Relaxed point defects in Ag2HgGeSe4 (I-42m)

Each is one defect in a periodic cell, named by the atoms that it adds and removes. Nearby atoms may have rearranged, and its site needn't be the most stable one. Unless it was free, the lattice is the bulk crystal's, which may come from another functional.

Hg in place of one Ge atom (Ag12Ge5Hg7Se24, charge -2), loosely relaxed in r2SCAN+rVV10:
48
Lattice="2.9444 -8.8332 -6.0259 2.9444 8.8332 -6.0259 8.8332 -2.9444 6.0259" pbc="T T T"
Ag 5.933 -2.904 -9.067
Se 4.319 -1.492 -7.684
Se 7.238 1.329 -7.729
Se 7.17 -4.597 -7.511
Se 10.321 -1.441 -7.398
Se 4.444 4.491 -7.378
Hg 8.707 2.718 -6.189
Ge 5.844 -5.902 -6.023
Hg 5.815 -0.169 -6
Ge 11.701 -0.078 -6.035
Ge 5.867 5.826 -6.027
Hg 14.584 -3.103 -5.918
Hg 8.583 -3.047 -5.877
Hg 2.94 2.685 -5.834
Se 7.35 -7.154 -4.66
Se 7.391 4.622 -4.657
Se 10.475 -4.521 -4.633
Se 4.576 -4.449 -4.635
Se 13.164 -1.255 -4.565
Se 10.52 1.423 -4.617
Se 4.634 7.247 -4.557
Se 7.443 -1.383 -4.318
Se 4.569 1.473 -4.309
Ag 6.09 -8.771 -3.078
Ag 11.754 -2.82 -3.081
Ag 2.983 -5.688 -2.987
Ag 8.867 -5.733 -3
Ag 5.956 -2.958 -2.959
Ag 8.993 0.191 -2.957
Ag 6.072 3.148 -3.032
Ag 2.862 0.158 -2.936
Se 10.025 -7.602 -1.539
Se 4.176 -1.655 -1.525
Se 10.123 4.222 -1.486
Se 10.144 -1.606 -1.42
Se 7.429 1.586 -1.448
Se 7.466 -4.333 -1.342
Se 1.45 1.585 -1.319
Hg 11.705 -6.005 -0.226
Hg 5.813 -0.147 -0.081
Ge 8.852 -2.983 0.024
Ge 8.791 2.884 -0.005
Se 10.281 -4.263 1.421
Se 7.559 -1.55 1.44
Se 10.223 1.623 1.385
Ag 8.967 -5.824 3.008
Ag 8.934 0.085 3.01
Ag 5.95 -2.803 3.058

Hg in place of one Ge atom (Ag12Ge5Hg7Se24, charge -1, atomic moments summing to 0.8 μB), loosely relaxed in r2SCAN+rVV10:
48
Lattice="2.9444 -8.8332 -6.0259 2.9444 8.8332 -6.0259 8.8332 -2.9444 6.0259" pbc="T T T"
Ag 5.925 -2.898 -9.074
Se 4.321 -1.529 -7.652
Se 7.26 1.351 -7.736
Se 7.162 -4.565 -7.519
Se 10.304 -1.436 -7.395
Se 4.456 4.47 -7.376
Hg 8.724 2.73 -6.169
Ge 5.836 -5.914 -6.03
Hg 5.829 -0.142 -6.033
Ge 11.691 -0.077 -6.028
Ge 5.87 5.816 -6.024
Hg 14.59 -3.095 -5.916
Hg 8.606 -3.05 -5.866
Hg 2.922 2.709 -5.833
Se 7.357 -7.142 -4.674
Se 10.486 -4.521 -4.626
Se 4.594 -4.441 -4.647
Se 13.156 -1.262 -4.561
Se 10.512 1.416 -4.6
Se 7.379 4.61 -4.639
Se 4.637 7.248 -4.556
Se 7.427 -1.367 -4.33
Se 4.577 1.475 -4.323
Ag 6.105 -8.769 -3.088
Ag 11.786 -2.856 -3.056
Ag 2.987 -5.685 -3.011
Ag 8.869 -5.733 -2.996
Ag 5.953 -2.939 -2.958
Ag 6.041 3.148 -3.003
Ag 2.876 0.158 -2.949
Ag 8.984 0.169 -2.934
Se 10.014 -7.616 -1.549
Se 4.166 -1.661 -1.53
Se 10.141 4.24 -1.5
Se 7.462 -4.326 -1.357
Se 10.17 -1.62 -1.436
Se 7.43 1.592 -1.444
Se 1.456 1.579 -1.339
Hg 11.651 -6.037 -0.185
Hg 5.805 -0.163 -0.079
Ge 8.843 -2.988 0.023
Ge 8.803 2.905 -0.028
Se 10.277 -4.261 1.419
Se 7.56 -1.549 1.434
Se 10.212 1.637 1.392
Ag 8.98 -5.841 3.017
Ag 8.929 0.081 3.008
Ag 5.934 -2.793 3.061

Ge in place of one Se atom (Ag12Ge7Hg6Se23, charge -2), relaxed in r2SCAN+rVV10:
48
Lattice="2.9444 -8.8332 -6.0259 2.9444 8.8332 -6.0259 8.8332 -2.9444 6.0259" pbc="T T T"
Hg 5.782 -0.126 -11.782
Ag 5.944 -2.765 -9.005
Ge 6.995 1.15 -8.029
Se 7.148 -4.638 -7.519
Se 10.48 -1.559 -7.393
Se 4.388 -1.475 -7.378
Se 4.341 4.692 -7.398
Hg 8.506 2.446 -6.433
Ge 5.935 -0.022 -6.204
Ge 5.847 -5.945 -5.983
Hg 8.652 -3.063 -5.969
Ge 11.722 -0.093 -5.983
Hg 2.955 2.773 -6.02
Ge 5.86 5.863 -5.953
Se 7.35 4.528 -4.695
Se 7.304 -7.202 -4.566
Se 4.581 -4.511 -4.56
Se 10.514 -4.492 -4.567
Se 7.208 -1.337 -4.57
Se 4.636 1.308 -4.594
Se 10.45 1.393 -4.645
Se 13.243 -1.15 -4.487
Se 4.721 7.343 -4.451
Ag 8.85 0.1 -3.075
Ag 5.984 3.037 -3.095
Ag 8.837 -5.698 -2.995
Ag 11.968 -2.869 -3.036
Ag 2.974 0.17 -2.961
Ag 5.979 -2.942 -2.923
Ag 6.128 -8.79 -2.763
Ag 2.942 -5.613 -2.735
Se 10.022 -7.6 -1.537
Se 4.204 -1.638 -1.484
Se 10.15 -1.617 -1.528
Se 7.466 1.611 -1.44
Se 10.162 4.303 -1.404
Se 7.434 -4.347 -1.298
Se 1.506 1.541 -1.329
Hg 11.626 -6.12 -0.055
Ge 8.847 -2.955 -0.039
Hg 5.814 -0.085 -0.046
Ge 8.832 2.915 0.015
Se 10.285 -4.199 1.401
Se 7.61 -1.503 1.416
Se 10.276 1.658 1.437
Ag 8.807 -5.716 2.865
Ag 6.001 -2.912 2.876
Ag 8.989 0.095 3.058

Ge in place of one Se atom (Ag12Ge7Hg6Se23, charge -1, atomic moments summing to 0.6 μB), relaxed in r2SCAN+rVV10:
48
Lattice="2.9444 -8.8332 -6.0259 2.9444 8.8332 -6.0259 8.8332 -2.9444 6.0259" pbc="T T T"
Ag 5.916 -2.75 -8.981
Ge 7.061 1.198 -7.942
Se 7.154 -4.632 -7.567
Se 4.382 -1.456 -7.364
Se 10.301 -1.403 -7.383
Se 4.488 4.482 -7.376
Hg 8.524 2.457 -6.298
Ge 5.898 -0.019 -6.154
Ge 5.864 -5.935 -6.025
Hg 8.614 -3.109 -5.951
Ge 11.703 -0.056 -5.99
Ge 5.904 5.814 -5.974
Hg 14.606 -3.122 -5.924
Se 7.399 4.569 -4.65
Se 7.394 -7.122 -4.629
Se 10.518 -4.463 -4.585
Se 4.673 -4.43 -4.61
Se 7.242 -1.295 -4.574
Se 13.197 -1.264 -4.567
Se 4.642 1.34 -4.572
Se 10.511 1.436 -4.6
Se 4.657 7.276 -4.536
Ag 6.123 -8.729 -3.058
Ag 8.878 0.148 -3.062
Ag 6.03 3.045 -3.09
Ag 3.002 -5.637 -3.03
Ag 11.916 -2.853 -2.965
Ag 2.967 0.171 -2.98
Ag 8.888 -5.648 -2.944
Ag 6.051 -2.879 -2.894
Se 10.041 -7.602 -1.531
Se 4.185 -1.65 -1.497
Se 10.083 -1.631 -1.488
Se 10.109 4.247 -1.491
Se 1.504 1.557 -1.353
Se 7.431 1.576 -1.417
Se 7.411 -4.362 -1.274
Hg 11.588 -6.088 -0.026
Ge 8.813 -2.993 0.019
Hg 5.834 -0.181 -0.028
Ge 8.801 2.903 0.007
Hg 11.693 -0.22 0.069
Se 10.278 1.683 1.426
Se 10.255 -4.231 1.461
Se 7.574 -1.553 1.485
Ag 8.958 -5.841 3.047
Ag 5.877 -2.799 3.05
Ag 8.982 0.101 3.011

Ge in place of one Ag atom (Ag11Ge7Hg6Se24, charge +3), loosely relaxed in r2SCAN+rVV10:
48
Lattice="2.9444 -8.8332 -6.0259 2.9444 8.8332 -6.0259 8.8332 -2.9444 6.0259" pbc="T T T"
Ag 5.956 -2.814 -9.013
Se 7.129 1.346 -7.647
Se 4.59 4.375 -7.559
Se 4.449 -1.457 -7.413
Se 10.46 -1.396 -7.353
Se 6.993 -4.556 -7.335
Hg 8.803 -3.133 -6.005
Ge 5.705 -0.027 -6.015
Ge 5.843 -6.054 -5.886
Se 7.251 -1.236 -4.706
Se 10.613 -4.48 -4.568
Se 10.38 1.333 -4.554
Se 4.623 1.501 -4.554
Se 7.344 4.483 -4.58
Se 4.761 7.077 -4.578
Se 7.338 -7.204 -4.485
Se 13.266 -1.286 -4.458
Se 4.461 -4.574 -4.393
Ag 5.93 -2.753 -3.072
Ag 6.034 -8.845 -2.983
Ge 2.946 -5.878 -3.005
Ag 9.033 -5.774 -3.01
Ag 8.676 0.087 -2.96
Ag 2.906 0.301 -3.013
Ag 11.908 -2.884 -2.937
Ag 5.863 3.193 -2.855
Se 7.464 -4.281 -1.567
Se 10.004 -1.688 -1.591
Se 10.201 -7.586 -1.5
Se 4.207 -1.532 -1.546
Se 10.179 4.202 -1.538
Se 1.445 1.644 -1.356
Se 7.387 1.661 -1.406
Hg 0.283 -0.44 -0.241
Ge 3.15 -3.038 -0.058
Ge 8.817 -8.764 0.031
Hg 6.01 -5.851 -0.039
Hg 11.405 -5.8 -0.03
Ge 8.727 -2.969 -0.032
Hg 5.831 -0.073 -0.014
Ge 8.855 2.901 -0.017
Hg 11.445 -0.362 0.121
Se 7.471 -1.592 1.433
Se 10.334 1.678 1.399
Se 10.128 -4.129 1.522
Ag 8.939 0.044 2.816
Ag 8.917 -5.968 2.946
Ag 5.91 -2.892 3.052

Ge in place of one Ag atom (Ag11Ge7Hg6Se24, charge +1), relaxed in r2SCAN+rVV10:
48
Lattice="2.9444 -8.8332 -6.0259 2.9444 8.8332 -6.0259 8.8332 -2.9444 6.0259" pbc="T T T"
Ag 5.969 -2.825 -9.009
Se 7.247 -4.604 -7.592
Se 4.479 -1.385 -7.455
Se 7.155 1.254 -7.49
Se 10.348 -1.343 -7.402
Se 4.356 4.491 -7.251
Ge 5.921 -5.931 -6.12
Hg 8.742 -3.092 -6.005
Ge 5.821 -0.097 -5.983
Ge 11.743 -0.001 -6.033
Hg 8.762 2.834 -5.97
Ge 5.86 5.846 -5.969
Se 4.603 -4.51 -4.721
Se 7.351 -7.128 -4.641
Se 10.587 -4.421 -4.592
Se 7.248 -1.36 -4.561
Se 13.237 -1.299 -4.647
Se 4.613 1.371 -4.557
Se 7.338 4.629 -4.563
Se 10.476 1.347 -4.534
Se 4.652 7.309 -4.526
Ag 8.932 -5.675 -3.073
Ag 6.076 2.971 -3.056
Ag 6.053 -8.671 -3.05
Ge 2.94 -5.745 -2.967
Ag 5.884 -2.969 -3.001
Ag 11.936 -2.769 -2.967
Ag 2.974 0.146 -2.967
Ag 8.791 0.095 -2.997
Se 10.066 -7.527 -1.541
Se 4.163 -1.684 -1.505
Se 10.043 -1.691 -1.505
Se 10.127 4.185 -1.532
Se 7.413 -4.374 -1.426
Se 7.424 1.55 -1.357
Se 1.51 1.6 -1.438
Hg 11.595 -5.95 -0.078
Hg 11.804 5.638 -0.122
Ge 8.756 -3.028 0.004
Hg 5.772 -0.182 -0.006
Ge 8.818 2.899 0.013
Hg 11.521 -0.28 0.14
Se 10.24 -4.22 1.445
Se 7.53 -1.584 1.45
Se 10.257 1.676 1.466
Ag 9.005 -5.895 2.973
Ag 8.892 0.09 2.962
Ag 5.947 -2.791 3.124

Ge in place of one Ag atom (Ag11Ge7Hg6Se24, charge +2, atomic moments summing to 0.7 μB), relaxed in r2SCAN+rVV10:
48
Lattice="2.9444 -8.8332 -6.0259 2.9444 8.8332 -6.0259 8.8332 -2.9444 6.0259" pbc="T T T"
Ag 5.934 -2.812 -9.001
Se 7.133 -4.577 -7.475
Se 7.145 1.283 -7.542
Se 4.453 -1.409 -7.417
Se 10.39 -1.381 -7.398
Se 4.488 4.438 -7.42
Hg 3.058 8.514 -6.166
Ge 5.873 -5.972 -6.012
Hg 8.778 -3.107 -5.993
Ge 5.781 -0.066 -5.99
Ge 11.752 0.01 -6.035
Hg 8.844 2.881 -6.021
Se 7.326 -7.158 -4.567
Se 4.55 -4.502 -4.558
Se 10.593 -4.45 -4.573
Se 7.267 -1.307 -4.621
Se 13.232 -1.309 -4.601
Se 10.438 1.323 -4.556
Se 4.615 1.424 -4.556
Se 7.332 4.562 -4.585
Se 4.685 7.205 -4.538
Ag 6.029 -8.746 -3.01
Ge 2.937 -5.842 -3.009
Ag 8.967 -5.734 -3.04
Ag 5.92 -2.846 -2.998
Ag 11.945 -2.817 -2.967
Ag 8.747 0.105 -2.967
Ag 2.926 0.236 -2.99
Ag 5.973 3.071 -2.965
Se 10.131 -7.557 -1.527
Se 7.439 -4.33 -1.484
Se 10.047 -1.684 -1.541
Se 4.168 -1.597 -1.527
Se 10.154 4.191 -1.522
Se 1.464 1.627 -1.387
Se 7.403 1.602 -1.369
Hg 11.523 -5.914 -0.027
Ge 3.01 -2.996 -0.001
Ge 8.759 -2.997 -0.015
Hg 5.789 -0.13 0.004
Ge 8.835 2.899 0.009
Hg 11.543 -0.298 0.086
Se 7.503 -1.589 1.438
Se 10.313 1.663 1.415
Se 10.201 -4.182 1.477
Ag 8.956 -5.93 2.946
Ag 8.919 0.072 2.878
Ag 5.934 -2.855 3.085

Ge in place of one Hg atom (Ag12Ge7Hg5Se24, charge +2), loosely relaxed in r2SCAN+rVV10:
48
Lattice="2.9444 -8.8332 -6.0259 2.9444 8.8332 -6.0259 8.8332 -2.9444 6.0259" pbc="T T T"
Ag 5.927 -2.799 -8.963
Se 7.059 -4.72 -7.539
Se 10.335 -1.455 -7.463
Se 7.177 1.244 -7.452
Se 4.441 4.497 -7.454
Se 4.456 -1.374 -7.396
Ge 11.75 -0.09 -6.131
Hg 8.637 -3.141 -6.029
Ge 5.835 -0.076 -5.967
Hg 8.756 2.807 -5.992
Ge 5.809 -5.968 -5.923
Se 13.327 -1.431 -4.687
Se 4.435 7.373 -4.67
Se 7.309 -7.201 -4.567
Se 10.488 -4.47 -4.56
Se 7.305 -1.323 -4.567
Se 10.592 1.294 -4.574
Se 7.247 4.703 -4.592
Se 4.558 -4.515 -4.536
Se 4.621 1.395 -4.528
Ag 2.916 0.126 -3.051
Ag 5.943 -8.793 -3.042
Ag 8.87 -5.74 -2.978
Ag 5.965 -2.868 -2.993
Ag 11.919 -2.855 -3.034
Ag 8.849 0.158 -3.003
Ag 6.018 3.056 -3.031
Ag 3.006 -5.84 -2.917
Se 10.118 -7.575 -1.554
Se 10.107 -1.649 -1.554
Se 4.202 -1.591 -1.528
Se 7.394 -4.341 -1.401
Se 1.429 1.444 -1.374
Se 7.497 1.666 -1.404
Se 10.273 4.383 -1.337
Ge 2.902 -2.968 -0.096
Ge 8.823 -3 -0.052
Hg 11.667 -6.047 -0.019
Hg 11.694 -0.216 -0.002
Hg 5.836 -0.112 -0.016
Ge 11.764 5.854 -0.018
Ge 8.836 2.9 0.117
Se 10.236 -4.25 1.388
Se 7.578 -1.56 1.387
Se 10.307 1.626 1.47
Ag 8.918 -5.783 2.993
Ag 6.008 -2.811 3.027
Ag 8.943 0.018 2.976

Ge in place of one Hg atom (Ag12Ge7Hg5Se24, charge +1, atomic moments summing to 0.7 μB), loosely relaxed in r2SCAN+rVV10:
48
Lattice="2.9444 -8.8332 -6.0259 2.9444 8.8332 -6.0259 8.8332 -2.9444 6.0259" pbc="T T T"
Ge 5.834 -0.076 -11.919
Ag 5.946 -2.794 -8.981
Se 7.082 -4.696 -7.535
Se 7.185 1.262 -7.485
Se 4.468 -1.378 -7.413
Se 10.338 -1.427 -7.442
Se 4.477 4.493 -7.444
Ge 11.703 -0.022 -6.097
Ge 5.804 -5.984 -5.972
Hg 8.666 -3.13 -6.03
Ge 5.851 -0.057 -6
Hg 8.754 2.808 -5.966
Se 13.184 -1.287 -4.664
Se 7.289 -7.202 -4.579
Se 4.568 -4.529 -4.561
Se 10.503 -4.476 -4.573
Se 7.298 -1.318 -4.587
Se 10.528 1.363 -4.558
Se 7.321 4.634 -4.577
Se 4.591 7.237 -4.643
Se 4.613 1.377 -4.54
Ag 5.949 -8.811 -3.045
Ag 2.984 -5.844 -2.956
Ag 8.862 -5.743 -3.011
Ag 5.952 -2.874 -3.017
Ag 11.92 -2.851 -3.03
Ag 2.901 0.124 -3.031
Ag 8.84 0.135 -2.998
Ag 6.001 3.04 -3.034
Se 10.095 -7.558 -1.558
Se 4.212 -1.614 -1.524
Se 10.115 -1.645 -1.536
Se 7.401 -4.331 -1.423
Se 7.477 1.645 -1.4
Se 10.243 4.346 -1.379
Se 1.416 1.446 -1.348
Ge 2.968 -3.023 -0.06
Ge 8.812 -2.998 -0.055
Hg 11.671 -6.064 -0.031
Hg 11.701 -0.178 0.002
Hg 5.823 -0.105 -0.026
Ge 8.846 2.915 0.071
Se 10.241 -4.249 1.377
Se 7.572 -1.557 1.39
Se 10.288 1.641 1.465
Ag 8.946 -5.779 3.008
Ag 6.01 -2.791 3.046
Ag 8.945 0.02 2.984
